Relaxed surfaces of Sr2Ga3Ge (Fmmm)

Miller indices refer to the conventional cell with roughly a = 8.7 Å, b = 9.5 Å, c = 15.0 Å. A slab's termination, or an adsorbate's site, needn't be the most stable one. Unless it was free, the lattice is the bulk crystal's, which may come from another functional.

A (111) slab with C added as an adsorbate (1 C, 12 Ga, 4 Ge and 8 Sr atoms), relaxed in RPBE with the first 16 atoms held:
25
Lattice="6.5351 0 0 -2.9436 8.2589 0 0 0 25.3558" pbc="T T F"
Ge -0.292 2.22 6.585
Ga -1.806 6.33 6.576
Sr 3.154 3.407 6.878
Sr 1.675 7.612 6.88
Ga 1.375 0.498 7.384
Ga -0.078 4.604 7.373
Ga 2.982 1.053 9.348
Ga 1.521 5.196 9.324
Sr -0.335 2.204 9.972
Sr -1.836 6.322 9.992
Ga 1.41 7.482 10.441
Ge 2.884 3.346 10.473
Ga 4.477 3.915 12.415
Ge 3.003 8.052 12.383
Sr 2.631 0.935 12.883
Sr 1.188 5.076 12.864
Ga -2.038 6.237 13.405
Ga 5.781 2.077 13.478
Ga -0.43 6.751 15.341
Ga 0.783 2.22 15.433
C 1.387 5.666 15.551
Sr 3.552 3.933 15.872
Sr 2.63 7.861 15.939
Ge 2.501 0.792 16.463
Ga 0.206 4.456 16.517

A (111) slab with C added as an adsorbate (1 C, 12 Ga, 4 Ge and 8 Sr atoms), relaxed in RPBE with the first 16 atoms held:
25
Lattice="6.5351 0 0 -2.9436 8.2589 0 0 0 25.3558" pbc="T T F"
Ge -0.292 2.22 6.585
Ga -1.806 6.33 6.576
Sr 3.154 3.407 6.878
Sr 1.675 7.612 6.88
Ga 1.375 0.498 7.384
Ga -0.078 4.604 7.373
Ga 2.982 1.053 9.348
Ga 1.521 5.196 9.324
Sr -0.335 2.204 9.972
Sr -1.836 6.322 9.992
Ga 1.41 7.482 10.441
Ge 2.884 3.346 10.473
Ga 4.477 3.915 12.415
Ge 3.003 8.052 12.383
Sr 2.631 0.935 12.883
Sr 1.188 5.076 12.864
Ga -0.682 2.099 13.416
Ga -2.107 6.196 13.456
Ga 0.74 2.869 15.367
Ga -0.487 6.386 15.398
C 2 1.474 15.781
Sr 4.04 3.522 15.931
Sr 3.324 8.007 15.977
Ga 1.362 5.154 16.486
Ge 3.215 0.335 16.57

A (111) slab with C added as an adsorbate (1 C, 12 Ga, 4 Ge and 8 Sr atoms), relaxed in RPBE with the first 16 atoms held:
25
Lattice="6.5351 0 0 -2.9436 8.2589 0 0 0 25.3558" pbc="T T F"
Ge -0.292 2.22 6.585
Ga -1.806 6.33 6.576
Sr 3.154 3.407 6.878
Sr 1.675 7.612 6.88
Ga 1.375 0.498 7.384
Ga -0.078 4.604 7.373
Ga 2.982 1.053 9.348
Ga 1.521 5.196 9.324
Sr -0.335 2.204 9.972
Sr -1.836 6.322 9.992
Ga 1.41 7.482 10.441
Ge 2.884 3.346 10.473
Ga 4.477 3.915 12.415
Ge 3.003 8.052 12.383
Sr 2.631 0.935 12.883
Sr 1.188 5.076 12.864
Ga -0.67 2.086 13.432
Ga -2.149 6.202 13.472
Ga 0.94 2.773 15.287
Ga -0.49 6.688 15.342
C 0.39 4.733 15.747
Sr 4.289 3.789 15.863
Sr 2.889 8.136 15.937
Ge 2.604 0.882 16.42
Ga 1.461 5.477 17.185

A (111) slab with C added as an adsorbate (1 C, 12 Ga, 4 Ge and 8 Sr atoms), relaxed in RPBE with the first 16 atoms held:
25
Lattice="6.5351 0 0 -2.9436 8.2589 0 0 0 25.3558" pbc="T T F"
Ge -0.292 2.22 6.585
Ga -1.806 6.33 6.576
Sr 3.154 3.407 6.878
Sr 1.675 7.612 6.88
Ga 1.375 0.498 7.384
Ga -0.078 4.604 7.373
Ga 2.982 1.053 9.348
Ga 1.521 5.196 9.324
Sr -0.335 2.204 9.972
Sr -1.836 6.322 9.992
Ga 1.41 7.482 10.441
Ge 2.884 3.346 10.473
Ga 4.477 3.915 12.415
Ge 3.003 8.052 12.383
Sr 2.631 0.935 12.883
Sr 1.188 5.076 12.864
Ga -0.666 2.071 13.443
Ga -2.128 6.243 13.713
C 0.793 2.599 14.59
Ga 2.438 3.071 15.497
Ga 0.746 7.21 15.486
Ga 2.748 5.627 15.905
Sr -0.96 4.08 16.024
Sr 0.506 0.348 16.107
Ge 3.865 1.197 16.539

A (111) slab (12 Ga, 4 Ge and 8 Sr atoms), relaxed in RPBE with the first 16 atoms held:
24
Lattice="6.5351 0 0 -2.9436 8.2589 0 0 0 25.3558" pbc="T T F"
Ge -0.292 2.22 6.585
Ga -1.806 6.33 6.576
Sr 3.154 3.407 6.878
Sr 1.675 7.612 6.88
Ga 1.375 0.498 7.384
Ga -0.078 4.604 7.373
Ga 2.982 1.053 9.348
Ga 1.521 5.196 9.324
Sr -0.335 2.204 9.972
Sr -1.836 6.322 9.992
Ga 1.41 7.482 10.441
Ge 2.884 3.346 10.473
Ga 4.477 3.915 12.415
Ge 3.003 8.052 12.383
Sr 2.631 0.935 12.883
Sr 1.188 5.076 12.864
Ga -0.679 2.083 13.514
Ga -2.168 6.198 13.541
Ga 0.937 2.638 15.477
Ga -0.563 6.788 15.496
Sr 4.24 3.774 15.98
Sr 2.752 8.001 15.985
Ge 2.607 0.915 16.278
Ga 1.181 5.071 16.282

A (111) slab (12 Ga, 4 Ge and 8 Sr atoms), relaxed in r2SCAN:
24
Lattice="6.4004 0 0 -2.8662 8.0726 0 0 0 25.1437" pbc="T T F"
Ge -0.279 2.176 7.86
Ga -1.731 6.2 7.881
Sr 3.098 3.341 8.085
Sr 1.661 7.443 8.082
Ga 1.35 0.495 8.633
Ga -0.069 4.499 8.628
Ga 2.906 1.023 10.546
Ga 1.478 5.079 10.527
Sr -0.343 2.151 11.157
Sr -1.808 6.172 11.164
Ge 2.829 3.274 11.614
Ga 1.396 7.316 11.583
Ge 2.903 7.852 13.529
Ga 4.336 3.81 13.561
Sr 2.542 0.902 13.987
Sr 1.14 4.954 13.979
Ga -0.708 2.03 14.598
Ga -2.146 6.046 14.617
Ga 0.848 2.559 16.511
Ga -0.599 6.627 16.516
Sr 4.071 3.683 17.062
Sr 2.635 7.785 17.059
Ge 2.477 0.878 17.283
Ga 1.063 4.926 17.262

A (111) slab (12 Ga, 4 Ge and 8 Sr atoms), relaxed in r2SCAN:
24
Lattice="6.4004 0 0 -2.8662 8.0726 0 0 0 25.1712" pbc="T T F"
Ga 3.206 3.408 7.845
Ga 1.751 7.449 7.867
Sr 1.582 0.567 8.121
Sr 0.187 4.609 8.133
Ga 4.904 1.749 8.603
Ge 3.465 5.769 8.638
Ge 0.012 2.278 10.6
Ga -1.394 6.321 10.581
Sr 3.192 3.396 11.137
Sr 1.788 7.459 11.119
Ga 1.426 0.496 11.618
Ga -0.022 4.548 11.619
Ga 2.888 1.015 13.552
Ga 1.44 5.067 13.553
Sr -0.326 2.167 14.034
Sr -1.788 6.177 14.052
Ge 2.854 3.285 14.571
Ga 1.394 7.315 14.59
Ge 2.936 7.867 16.533
Ga 4.363 3.814 16.568
Sr 2.679 0.954 17.038
Sr 1.285 4.996 17.05
Ga -0.34 2.155 17.326
Ga -1.751 6.187 17.305

A (110) slab (24 Ga, 8 Ge and 16 Sr atoms), relaxed in r2SCAN:
48
Lattice="6.4004 0 0 0 14.8375 0 0 0 28.2123" pbc="T T F"
Sr 4.502 0 7.763
Ga 1.252 1.209 7.956
Ga 1.252 13.628 7.956
Ga 2.873 2.542 9.31
Sr 6.029 3.774 9.275
Sr 6.029 11.063 9.275
Ga 2.873 12.296 9.31
Ge 2.651 4.959 9.461
Ge 2.651 9.879 9.461
Sr 1.096 7.419 10.756
Ga 4.318 1.232 10.877
Ga 4.245 6.165 10.893
Ga 4.245 8.672 10.893
Ga 4.318 13.605 10.877
Sr 1.06 0 11.028
Ge 5.698 2.489 12.535
Ga 5.746 4.981 12.465
Ga 5.746 9.857 12.465
Ge 5.698 12.348 12.535
Sr 2.529 3.678 12.557
Sr 2.529 11.16 12.557
Sr 4.003 0 14.104
Ga 0.76 1.23 14.142
Ga 0.77 6.189 14.07
Sr 3.927 7.419 14.108
Ga 0.77 8.649 14.07
Ga 0.76 13.607 14.142
Ga 2.185 2.438 15.747
Sr 5.402 3.741 15.655
Ge 2.233 4.929 15.678
Ge 2.233 9.908 15.678
Sr 5.402 11.097 15.655
Ga 2.185 12.399 15.747
Sr 0.47 7.419 17.184
Ga 3.686 1.253 17.319
Ga 3.613 6.187 17.335
Ga 3.613 8.651 17.335
Ga 3.686 13.584 17.319
Sr 0.434 0 17.457
Ge 5.28 2.46 18.751
Ge 5.28 12.378 18.751
Sr 1.902 3.644 18.937
Ga 5.058 4.877 18.902
Ga 5.058 9.961 18.902
Sr 1.902 11.193 18.937
Ga 0.278 6.21 20.256
Ga 0.278 8.628 20.256
Sr 3.429 7.419 20.449

A (010) slab (18 Ga, 6 Ge and 12 Sr atoms), relaxed in r2SCAN:
36
Lattice="8.5664 0 0 -4.2834 7.4186 0 0 0 29.6683" pbc="T T F"
Sr 4.283 0 8.044
Sr 2.141 3.709 8.049
Ga 2.087 1.204 10.042
Ga 6.455 1.254 10.047
Ga -2.172 6.165 10.047
Ga 2.196 6.215 10.042
Ga -0.029 2.458 10.054
Ge 4.303 2.48 10.139
Ge -0.021 4.939 10.139
Ga 4.312 4.961 10.054
Sr 2.141 3.709 12.414
Sr 0 0 12.508
Sr 4.283 0 12.463
Sr -2.142 3.709 12.48
Ge 6.418 1.237 14.834
Ga 2.144 1.254 14.834
Ga 0.017 2.482 14.834
Ga 4.263 2.48 14.834
Ga 0.02 4.939 14.834
Ga 4.266 4.937 14.834
Ge -2.135 6.182 14.834
Ga 2.139 6.164 14.834
Sr 0 0 17.16
Sr 4.283 0 17.206
Sr -2.142 3.709 17.188
Sr 2.141 3.709 17.254
Ge 4.303 2.48 19.529
Ge -0.021 4.939 19.529
Ga 2.087 1.204 19.626
Ga 6.455 1.254 19.622
Ga -0.029 2.458 19.614
Ga 4.312 4.961 19.614
Ga -2.172 6.165 19.622
Ga 2.196 6.215 19.626
Sr 4.283 0 21.625
Sr 2.141 3.709 21.619
